Relaxed surfaces of NiB (I41/amd)

Miller indices refer to the conventional cell with roughly a = 2.9 Å, c = 14.6 Å. A slab's termination, or an adsorbate's site, needn't be the most stable one. Unless it was free, the lattice is the bulk crystal's, which may come from another functional.

A (110) slab (16 B and 16 Ni atoms), relaxed in r2SCAN:
32
Lattice="4.1546 0 0 -2.0773 7.3313 0 0 0 21.2506" pbc="T T F"
B 3.577 0.584 7.052
Ni 1.585 1.096 7.112
Ni -0.547 2.57 7.112
B 1.616 3.081 7.052
B 0.541 4.204 7.822
B -1.58 6.793 7.822
Ni 2.573 4.709 8.023
Ni 0.543 6.288 8.023
B 1.53 0.481 9.024
B -0.492 3.185 9.024
Ni 3.636 1.08 9.176
Ni 1.558 2.586 9.176
Ni 0.524 4.718 10.047
Ni -1.563 6.279 10.047
B 2.603 4.166 10.083
B 0.513 6.831 10.083
B 3.642 0.5 11.167
Ni 1.563 1.053 11.204
Ni -0.524 2.613 11.204
B 1.551 3.165 11.167
Ni 2.597 4.745 12.075
Ni 0.519 6.252 12.075
B 0.492 4.146 12.226
B -1.53 6.851 12.226
Ni 3.611 1.043 13.228
Ni 1.582 2.623 13.228
B 1.58 0.538 13.428
B -0.541 3.128 13.428
Ni 0.547 4.762 14.138
Ni -1.585 6.235 14.138
B 2.539 4.25 14.198
B 0.577 6.747 14.198

A (110) slab with H added as an adsorbate (32 B, 1 H and 32 Ni atoms), relaxed in r2SCAN with the first 32 atoms held:
65
Lattice="2.0773 7.3313 0 -8.3093 0 0 0 0 21.2506" pbc="T T F"
B -4.732 0.584 5.802
B -0.577 0.584 5.802
B -6.693 3.081 5.802
B -2.539 3.081 5.802
Ni -6.724 1.096 5.862
Ni -2.569 1.096 5.862
Ni -4.701 2.57 5.862
Ni -0.547 2.57 5.862
B -3.613 4.204 6.572
B 0.541 4.204 6.572
B -5.735 6.793 6.572
B -1.58 6.793 6.572
Ni -5.737 4.709 6.773
Ni -1.582 4.709 6.773
Ni -3.611 6.288 6.773
Ni 0.543 6.288 6.773
B -6.779 0.481 7.774
B -2.624 0.481 7.774
B -4.646 3.185 7.774
B -0.492 3.185 7.774
Ni -4.674 1.08 7.926
Ni -0.519 1.08 7.926
Ni -6.752 2.586 7.926
Ni -2.597 2.586 7.926
B -5.706 4.166 8.833
B -1.551 4.166 8.833
Ni -3.63 4.718 8.797
Ni 0.524 4.718 8.797
Ni -5.718 6.279 8.797
Ni -1.563 6.279 8.797
B -3.642 6.831 8.833
B 0.513 6.831 8.833
B -4.663 0.501 9.915
B -0.508 0.502 9.912
Ni -6.742 1.043 9.947
Ni -2.591 1.048 9.945
Ni -4.675 2.619 9.93
B -6.757 3.164 9.914
B -2.599 3.175 9.914
Ni -0.528 2.61 9.952
Ni -5.699 4.742 10.818
Ni -1.544 4.751 10.847
Ni 0.54 6.245 10.82
Ni -3.602 6.267 10.875
B -3.658 4.146 10.975
B 0.5 4.138 10.971
B -5.678 6.846 10.969
B -1.524 6.844 10.972
Ni -4.692 1.069 11.929
Ni -0.553 1.029 11.971
Ni -6.738 2.605 11.971
Ni -2.571 2.61 11.965
B -6.732 0.502 12.163
B -2.575 0.522 12.157
B -4.714 3.117 12.158
B -0.536 3.098 12.179
B -5.798 4.236 12.936
B -1.623 4.226 12.915
Ni -3.638 4.72 12.876
Ni 0.531 4.742 12.887
Ni -5.782 6.219 12.883
Ni -1.615 6.218 12.909
B 0.557 6.731 12.95
B -3.625 6.778 13.05
H -2.833 6.957 14.026

A (110) slab with CO added as an adsorbate (32 B, 1 C, 32 Ni and 1 O atoms), relaxed in r2SCAN with the first 32 atoms held:
66
Lattice="2.0773 7.3313 0 -8.3093 0 0 0 0 21.2506" pbc="T T F"
B -4.732 0.584 5.802
B -0.577 0.584 5.802
B -6.693 3.081 5.802
B -2.539 3.081 5.802
Ni -6.724 1.096 5.862
Ni -2.569 1.096 5.862
Ni -4.701 2.57 5.862
Ni -0.547 2.57 5.862
B -3.613 4.204 6.572
B 0.541 4.204 6.572
B -5.735 6.793 6.572
B -1.58 6.793 6.572
Ni -5.737 4.709 6.773
Ni -1.582 4.709 6.773
Ni -3.611 6.288 6.773
Ni 0.543 6.288 6.773
B -6.779 0.481 7.774
B -2.624 0.481 7.774
B -4.646 3.185 7.774
B -0.492 3.185 7.774
Ni -4.674 1.08 7.926
Ni -0.519 1.08 7.926
Ni -6.752 2.586 7.926
Ni -2.597 2.586 7.926
B -5.706 4.166 8.833
B -1.551 4.166 8.833
Ni -3.63 4.718 8.797
Ni 0.524 4.718 8.797
Ni -5.718 6.279 8.797
Ni -1.563 6.279 8.797
B -3.642 6.831 8.833
B 0.513 6.831 8.833
B -4.676 0.498 9.914
B -0.517 0.492 9.92
Ni -6.759 1.046 9.939
Ni -2.597 1.053 9.948
B -6.767 3.157 9.912
B -2.609 3.165 9.912
Ni -4.69 2.621 9.954
Ni -0.527 2.61 9.955
Ni -1.568 4.75 10.816
Ni -3.658 6.254 10.819
Ni 0.499 6.26 10.821
Ni -5.75 4.722 10.871
B -3.67 4.151 10.971
B 0.481 4.152 10.958
B -5.692 6.842 10.982
B -1.537 6.853 10.968
Ni -6.745 2.602 11.95
Ni -4.69 1.046 11.966
Ni -0.536 1.036 11.992
Ni -2.555 2.624 11.967
B -4.689 3.158 12.149
B -6.725 0.536 12.182
B -2.575 0.556 12.166
B -0.537 3.118 12.179
Ni -3.551 4.771 12.886
Ni 0.515 4.782 12.866
Ni -5.729 6.249 12.899
Ni -1.561 6.258 12.883
B -3.558 6.75 12.941
B 0.583 6.764 12.935
B -1.589 4.261 12.95
B -5.684 4.16 13.176
C -6.185 3.793 14.521
O -6.53 3.52 15.582

A (110) slab (32 B and 32 Ni atoms), relaxed in HSE06+D4 with the first 32 atoms held:
64
Lattice="2.0773 7.3313 0 -8.3093 0 0 0 0 21.2506" pbc="T T F"
B -4.732 0.584 5.802
B -0.577 0.584 5.802
B -6.693 3.081 5.802
B -2.539 3.081 5.802
Ni -6.724 1.096 5.862
Ni -2.569 1.096 5.862
Ni -4.701 2.57 5.862
Ni -0.547 2.57 5.862
B -3.613 4.204 6.572
B 0.541 4.204 6.572
B -5.735 6.793 6.572
B -1.58 6.793 6.572
Ni -5.737 4.709 6.773
Ni -1.582 4.709 6.773
Ni -3.611 6.288 6.773
Ni 0.543 6.288 6.773
B -6.779 0.481 7.774
B -2.624 0.481 7.774
B -4.646 3.185 7.774
B -0.492 3.185 7.774
Ni -4.674 1.08 7.926
Ni -0.519 1.08 7.926
Ni -6.752 2.586 7.926
Ni -2.597 2.586 7.926
B -5.706 4.166 8.833
B -1.551 4.166 8.833
Ni -3.63 4.718 8.797
Ni 0.524 4.718 8.797
Ni -5.718 6.279 8.797
Ni -1.563 6.279 8.797
B -3.642 6.831 8.833
B 0.513 6.831 8.833
B -4.663 0.496 9.888
B -0.508 0.496 9.888
Ni -6.737 1.056 9.925
Ni -2.583 1.056 9.925
Ni -4.688 2.609 9.925
Ni -0.533 2.609 9.925
B -6.763 3.17 9.888
B -2.608 3.17 9.888
Ni -5.718 4.751 10.776
Ni -1.563 4.751 10.776
Ni -3.63 6.246 10.776
Ni 0.525 6.246 10.776
B -3.673 4.132 10.942
B 0.481 4.132 10.942
B -5.675 6.865 10.942
B -1.52 6.865 10.942
Ni -4.692 1.057 11.92
Ni -0.537 1.057 11.92
Ni -6.733 2.608 11.92
Ni -2.579 2.608 11.92
B -6.693 0.515 12.068
B -2.538 0.515 12.068
B -4.732 3.151 12.068
B -0.578 3.151 12.068
Ni -3.617 4.762 12.827
Ni 0.537 4.762 12.827
Ni -5.731 6.234 12.827
Ni -1.576 6.234 12.827
B -5.813 4.258 12.855
B -1.658 4.258 12.855
B -3.535 6.739 12.855
B 0.62 6.739 12.855

A (110) slab with H added as an adsorbate (32 B, 1 H and 32 Ni atoms), relaxed in HSE06+D4 with the first 32 atoms held:
65
Lattice="2.0773 7.3313 0 -8.3093 0 0 0 0 21.2506" pbc="T T F"
B -4.732 0.584 5.802
B -0.577 0.584 5.802
B -6.693 3.081 5.802
B -2.539 3.081 5.802
Ni -6.724 1.096 5.862
Ni -2.569 1.096 5.862
Ni -4.701 2.57 5.862
Ni -0.547 2.57 5.862
B -3.613 4.204 6.572
B 0.541 4.204 6.572
B -5.735 6.793 6.572
B -1.58 6.793 6.572
Ni -5.737 4.709 6.773
Ni -1.582 4.709 6.773
Ni -3.611 6.288 6.773
Ni 0.543 6.288 6.773
B -6.779 0.481 7.774
B -2.624 0.481 7.774
B -4.646 3.185 7.774
B -0.492 3.185 7.774
Ni -4.674 1.08 7.926
Ni -0.519 1.08 7.926
Ni -6.752 2.586 7.926
Ni -2.597 2.586 7.926
B -5.706 4.166 8.833
B -1.551 4.166 8.833
Ni -3.63 4.718 8.797
Ni 0.524 4.718 8.797
Ni -5.718 6.279 8.797
Ni -1.563 6.279 8.797
B -3.642 6.831 8.833
B 0.513 6.831 8.833
B -4.666 0.481 9.885
B -0.51 0.498 9.882
Ni -2.589 1.047 9.903
Ni -6.734 1.062 9.92
Ni -4.682 2.617 9.913
Ni -0.534 2.627 9.916
B -6.767 3.164 9.879
B -2.614 3.161 9.885
Ni -1.61 4.735 10.822
Ni -5.75 4.757 10.77
Ni -3.646 6.236 10.796
Ni 0.512 6.247 10.768
B -3.677 4.146 10.929
B 0.476 4.14 10.929
B -5.688 6.875 10.936
B -1.529 6.864 10.952
Ni -4.695 1.073 11.894
Ni -0.526 1.083 11.909
Ni -6.717 2.632 11.911
Ni -2.582 2.588 11.868
B -2.514 0.529 12.049
B -4.726 3.171 12.049
B -6.701 0.555 12.063
B -0.573 3.192 12.059
Ni -3.583 4.786 12.833
Ni 0.594 4.783 12.809
Ni -5.71 6.259 12.819
Ni -1.548 6.278 12.819
B -3.53 6.771 12.806
B 0.659 6.756 12.834
B -5.781 4.283 12.862
B -1.612 4.208 12.965
H -2.302 4.092 14.006

A (110) slab with CO added as an adsorbate (32 B, 1 C, 32 Ni and 1 O atoms), relaxed in HSE06+D4 with the first 32 atoms held:
66
Lattice="2.0773 7.3313 0 -8.3093 0 0 0 0 21.2506" pbc="T T F"
B -4.732 0.584 5.802
B -0.577 0.584 5.802
B -6.693 3.081 5.802
B -2.539 3.081 5.802
Ni -6.724 1.096 5.862
Ni -2.569 1.096 5.862
Ni -4.701 2.57 5.862
Ni -0.547 2.57 5.862
B -3.613 4.204 6.572
B 0.541 4.204 6.572
B -5.735 6.793 6.572
B -1.58 6.793 6.572
Ni -5.737 4.709 6.773
Ni -1.582 4.709 6.773
Ni -3.611 6.288 6.773
Ni 0.543 6.288 6.773
B -6.779 0.481 7.774
B -2.624 0.481 7.774
B -4.646 3.185 7.774
B -0.492 3.185 7.774
Ni -4.674 1.08 7.926
Ni -0.519 1.08 7.926
Ni -6.752 2.586 7.926
Ni -2.597 2.586 7.926
B -5.706 4.166 8.833
B -1.551 4.166 8.833
Ni -3.63 4.718 8.797
Ni 0.524 4.718 8.797
Ni -5.718 6.279 8.797
Ni -1.563 6.279 8.797
B -3.642 6.831 8.833
B 0.513 6.831 8.833
B -4.658 0.5 9.879
B -0.496 0.511 9.877
Ni -2.577 1.043 9.917
Ni -6.739 1.061 9.927
Ni -4.685 2.607 9.918
Ni -0.517 2.617 9.909
B -6.759 3.185 9.892
B -2.598 3.174 9.877
Ni -5.69 4.744 10.772
Ni -1.546 4.75 10.77
Ni -3.613 6.24 10.762
Ni 0.571 6.277 10.829
B -3.665 4.132 10.926
B -5.661 6.851 10.911
B -1.517 6.861 10.932
B 0.488 4.138 10.955
Ni -4.713 1.05 11.913
Ni -0.511 1.076 11.881
Ni -6.737 2.62 11.933
Ni -2.585 2.605 11.897
B -2.55 0.49 12.045
B -4.729 3.125 12.045
B -6.699 0.524 12.064
B -0.581 3.153 12.081
B -5.804 4.24 12.84
B -1.688 4.247 12.844
Ni -3.652 4.733 12.818
Ni 0.539 4.747 12.847
Ni -5.69 6.215 12.8
Ni -1.643 6.217 12.818
B -3.574 6.718 12.858
B 0.541 6.834 13.05
C 0.886 7.264 14.425
O -0.951 0.256 15.491
